Relaxed surfaces of FeCo3 (Pm-3m)

Miller indices refer to the conventional cell with roughly a = 3.5 Å. A slab's termination, or an adsorbate's site, needn't be the most stable one. Unless it was free, the lattice is the bulk crystal's, which may come from another functional.

A (311) slab (30 Co and 10 Fe atoms, net moment 83.6 μB), relaxed in r2SCAN:
40
Lattice="5.0013 0 0 2.5007 8.2938 0 0 0 23.7366" pbc="T T F"
Co 1.253 4.102 7.198
Co 3.749 4.102 7.198
Fe 2.501 8.22 7.166
Co 2.501 0.054 7.252
Co 1.232 1.906 8.077
Co 3.769 1.906 8.077
Co 2.501 6.013 8.106
Fe 5.001 6.08 8.113
Fe 2.501 3.755 9.226
Co 5.001 3.793 9.221
Co 3.74 7.915 9.223
Co 6.262 7.915 9.223
Co 2.501 1.505 10.238
Fe 5.001 1.517 10.254
Co 3.748 5.659 10.272
Co 6.255 5.659 10.272
Co 1.254 3.385 11.349
Co 3.748 3.385 11.349
Co 2.501 7.549 11.337
Fe 5.001 7.538 11.341
Co 1.254 1.139 12.388
Co 3.748 1.139 12.388
Fe 2.501 5.28 12.396
Co 5.001 5.269 12.399
Co 2.501 3.019 13.499
Fe 5.001 3.007 13.483
Co 3.754 7.159 13.464
Co 6.248 7.159 13.464
Co 5.001 0.731 14.516
Fe 2.501 0.768 14.511
Co 3.762 4.903 14.513
Co 6.241 4.903 14.513
Fe 2.501 6.737 15.624
Co 5.001 6.805 15.63
Co 1.232 2.618 15.66
Co 3.769 2.618 15.66
Co 1.253 0.422 16.538
Co 3.749 0.422 16.538
Co 2.501 4.47 16.484
Fe 5.001 4.598 16.571

A (211) slab (48 Co and 16 Fe atoms, net moment 132.5 μB), relaxed in r2SCAN:
64
Lattice="5.0013 0 0 0 12.2507 0 0 0 25.6901" pbc="T T F"
Co 1.269 0.087 7.288
Co 3.732 0.087 7.288
Co 2.501 2.13 7.925
Fe 0 2.162 7.856
Fe 0 8.15 7.887
Co 2.501 8.298 7.964
Co 1.264 4.151 8.508
Co 3.738 4.151 8.508
Co 1.232 10.25 8.473
Co 3.769 10.25 8.473
Co 0 6.114 9.165
Fe 2.501 6.186 9.177
Co 0 0.005 9.308
Fe 2.501 12.243 9.334
Co 1.244 2.045 9.976
Co 3.757 2.045 9.976
Co 1.238 8.173 9.97
Co 3.764 8.173 9.97
Fe 0 4.078 10.628
Co 2.501 4.116 10.617
Fe 0 10.208 10.697
Co 2.501 10.197 10.685
Co 1.246 6.122 11.373
Co 3.755 6.122 11.373
Co 1.25 12.238 11.449
Co 3.751 12.238 11.449
Co 0 2.039 12.111
Fe 2.501 2.046 12.096
Co 0 8.166 12.134
Fe 2.501 8.159 12.133
Co 1.248 4.089 12.809
Co 3.753 4.089 12.809
Co 1.252 10.203 12.881
Co 3.749 10.203 12.881
Co 2.501 0.002 13.579
Fe 0 6.134 13.557
Co 2.501 6.127 13.557
Fe 0 12.246 13.594
Co 1.25 2.055 14.241
Co 3.751 2.055 14.241
Co 1.254 8.17 14.317
Co 3.747 8.17 14.317
Co 0 4.096 15.005
Fe 2.501 4.085 14.994
Co 0 10.177 15.073
Fe 2.501 10.215 15.062
Co 1.263 6.12 15.72
Co 3.738 6.12 15.72
Co 1.257 12.247 15.714
Co 3.745 12.247 15.714
Fe 0 2.049 16.356
Co 2.501 2.037 16.382
Fe 0 8.106 16.513
Co 2.501 8.178 16.525
Co 1.268 4.042 17.217
Co 3.733 4.042 17.217
Co 1.237 10.142 17.182
Co 3.764 10.142 17.182
Co 0 5.994 17.727
Fe 2.501 6.143 17.803
Fe 2.501 12.131 17.834
Co 0 12.163 17.765
Co 1.231 1.955 18.402
Co 3.77 1.955 18.402

A (221) slab (27 Co and 9 Fe atoms, net moment 74.2 μB), relaxed in r2SCAN with the first 16 atoms held:
36
Lattice="5.0013 0 0 2.5007 7.502 0 0 0 24.16" pbc="T T F"
Fe 2.501 5.835 10.017
Co 5.001 5.835 10.017
Co 1.25 3.751 10.606
Co 3.751 3.751 10.606
Co 2.501 1.667 11.196
Fe 5.001 1.667 11.196
Co 3.751 7.085 11.785
Co 6.252 7.085 11.785
Co 2.501 5.001 12.375
Fe 5.001 5.001 12.375
Co 1.25 2.917 12.964
Co 3.751 2.917 12.964
Fe 2.501 0.834 13.554
Co 5.001 0.834 13.554
Co 3.751 6.252 14.143
Co 6.252 6.252 14.143
Co 1.236 1.097 7.283
Co 3.765 1.097 7.283
Co 2.501 6.549 7.726
Fe 5.001 6.541 7.697
Co 3.766 4.543 8.261
Co 6.236 4.543 8.261
Fe 2.501 2.536 8.841
Co 5.001 2.54 8.789
Co 1.261 0.427 9.45
Co 3.741 0.427 9.45
Fe 2.501 4.15 14.65
Co 5.001 4.129 14.758
Co 1.259 2.059 15.351
Co 3.743 2.059 15.351
Co 2.501 0.044 15.909
Fe 5.001 0.078 15.964
Co 3.789 5.502 16.406
Co 6.213 5.502 16.406
Co 2.501 3.595 16.86
Fe 5.001 3.284 16.989

A (211) slab (24 Co and 8 Fe atoms, net moment 66.2 μB), relaxed in r2SCAN with the first 12 atoms held:
32
Lattice="5.0013 0 0 0 6.1254 0 0 0 24.9682" pbc="T T F"
Fe 0 4.084 10.679
Co 2.501 4.084 10.679
Co 1.25 0 11.401
Co 3.751 0 11.401
Co 0 2.042 12.123
Fe 2.501 2.042 12.123
Co 1.25 4.084 12.845
Co 3.751 4.084 12.845
Fe 0 0 13.567
Co 2.501 0 13.567
Co 1.25 2.042 14.289
Co 3.751 2.042 14.289
Co 1.255 6.05 7.207
Co 3.747 6.05 7.207
Fe 0 2.017 7.841
Co 2.501 1.997 7.895
Co 1.257 4.046 8.455
Co 3.744 4.046 8.455
Co 0 6.099 9.247
Fe 2.501 6.107 9.252
Co 1.248 2.05 9.979
Co 3.753 2.05 9.979
Co 0 4.053 15.023
Fe 2.501 4.079 15.016
Co 1.255 0 15.705
Co 3.747 0 15.705
Fe 0 1.991 16.487
Co 2.501 2.042 16.495
Co 1.247 4.031 17.116
Co 3.754 4.031 17.116
Co 0 5.976 17.718
Fe 2.501 6.077 17.758

A (110) slab (30 Co and 10 Fe atoms, net moment 82.5 μB), relaxed in r2SCAN:
40
Lattice="5.0013 0 0 0 7.073 0 0 0 26.6433" pbc="T T F"
Co 1.257 5.305 7.351
Co 3.744 5.305 7.351
Fe 0 0.137 8.348
Fe 0 3.399 8.348
Co 2.501 0.061 8.358
Co 2.501 3.476 8.358
Co 1.259 1.768 9.559
Co 3.743 1.768 9.559
Co 1.226 5.305 9.588
Co 3.775 5.305 9.588
Co 0 0.021 10.818
Co 0 3.516 10.818
Fe 2.501 3.545 10.813
Fe 2.501 7.065 10.813
Co 1.257 1.768 12.076
Co 3.744 1.768 12.076
Co 1.246 5.305 12.075
Co 3.755 5.305 12.075
Fe 0 0 13.322
Co 2.501 0 13.322
Fe 0 3.536 13.322
Co 2.501 3.536 13.322
Co 1.246 1.768 14.569
Co 3.755 1.768 14.569
Co 1.257 5.305 14.568
Co 3.744 5.305 14.568
Fe 2.501 0.008 15.831
Fe 2.501 3.528 15.831
Co 0 3.557 15.825
Co 0 7.052 15.825
Co 1.226 1.768 17.055
Co 3.775 1.768 17.055
Co 1.259 5.305 17.085
Co 3.743 5.305 17.085
Co 2.501 3.597 18.285
Fe 0 3.674 18.296
Fe 0 6.936 18.296
Co 2.501 7.012 18.285
Co 1.257 1.768 19.292
Co 3.744 1.768 19.292

A (320) slab (33 Co and 11 Fe atoms, net moment 92.8 μB), relaxed in r2SCAN with the first 18 atoms held:
44
Lattice="3.5365 0 0 0 12.7509 0 0 0 24.9293" pbc="T T F"
Co 1.768 5.395 10.503
Fe 0 11.77 10.503
Co 0 1.471 10.993
Co 1.768 7.847 10.993
Fe 0 3.923 11.484
Co 1.768 10.299 11.484
Co 1.768 0 11.974
Co 0 6.375 11.974
Co 1.768 2.452 12.465
Fe 0 8.828 12.465
Co 1.768 4.904 12.955
Co 0 11.28 12.955
Fe 0 0.981 13.445
Co 1.768 7.356 13.445
Co 0 3.433 13.936
Co 1.768 9.808 13.936
Fe 0 5.885 14.426
Co 1.768 12.261 14.426
Co 1.768 0.78 7.304
Co 1.768 3.231 7.691
Fe 0 9.643 7.701
Co 0 12.106 8.043
Co 1.768 5.875 8.192
Co 1.768 8.235 8.534
Fe 0 1.857 8.561
Co 0 4.387 8.924
Co 1.768 10.749 8.945
Fe 0 6.888 9.517
Co 1.768 0.478 9.587
Co 1.768 2.954 10.014
Co 0 9.322 10.045
Co 1.768 1.965 14.916
Co 0 8.332 14.899
Fe 0 10.794 15.353
Co 1.768 4.416 15.464
Co 0 0.488 15.973
Co 1.768 6.917 15.961
Fe 0 2.996 16.361
Co 1.768 9.407 16.411
Co 0 5.414 16.732
Co 1.768 11.888 16.891
Co 1.768 1.479 17.206
Fe 0 8.003 17.256
Co 0 10.466 17.656

A (320) slab (33 Co and 11 Fe atoms, net moment 92.7 μB), relaxed in r2SCAN with the first 16 atoms held:
44
Lattice="3.5365 0 0 0 12.7509 0 0 0 24.4388" pbc="T T F"
Fe 0 3.923 10.503
Co 1.768 10.299 10.503
Co 1.768 0 10.993
Co 0 6.375 10.993
Co 1.768 2.452 11.484
Fe 0 8.828 11.484
Co 1.768 4.904 11.974
Co 0 11.28 11.974
Fe 0 0.981 12.465
Co 1.768 7.356 12.465
Co 0 3.433 12.955
Co 1.768 9.808 12.955
Fe 0 5.885 13.445
Co 1.768 12.261 13.445
Co 1.768 1.962 13.936
Co 0 8.337 13.936
Co 1.768 5.695 7.306
Co 0 12.062 7.28
Fe 0 1.823 7.633
Co 1.768 8.202 7.702
Co 0 4.27 8.048
Co 1.768 10.612 8.045
Co 1.768 0.386 8.486
Fe 0 6.782 8.543
Co 1.768 2.906 8.936
Co 0 9.312 8.949
Co 1.768 5.386 9.58
Fe 0 11.769 9.583
Co 0 1.476 10.013
Co 1.768 7.856 10.014
Co 1.768 4.404 14.422
Fe 0 10.787 14.413
Co 0 0.49 14.873
Co 1.768 6.884 14.925
Fe 0 2.93 15.43
Co 1.768 9.329 15.469
Co 0 5.422 15.944
Co 1.768 11.835 15.96
Co 1.768 1.582 16.381
Fe 0 7.92 16.373
Co 1.768 3.946 16.749
Co 0 10.335 16.732
Fe 0 0.203 17.192
Co 1.768 6.32 17.188

A (210) slab (21 Co and 7 Fe atoms, net moment 58.9 μB), relaxed in r2SCAN with the first 12 atoms held:
28
Lattice="3.5365 0 0 0 7.9078 0 0 0 24.4201" pbc="T T F"
Co 0 0.791 10.233
Co 1.768 4.745 10.233
Fe 0 3.163 11.024
Co 1.768 7.117 11.024
Co 1.768 1.582 11.815
Co 0 5.535 11.815
Fe 0 0 12.605
Co 1.768 3.954 12.605
Co 0 2.372 13.396
Co 1.768 6.326 13.396
Co 1.768 0.791 14.187
Fe 0 4.745 14.187
Co 1.768 3.137 7.239
Co 0 6.987 7.259
Co 1.768 5.431 7.848
Fe 0 1.489 7.864
Co 0 3.961 8.582
Co 1.768 7.887 8.598
Co 1.768 2.356 9.437
Fe 0 6.329 9.494
Co 1.768 3.165 14.924
Co 0 7.133 14.952
Fe 0 1.602 15.784
Co 1.768 5.572 15.855
Co 1.768 0.152 16.603
Co 0 4.084 16.57
Co 1.768 2.537 17.146
Fe 0 6.501 17.217
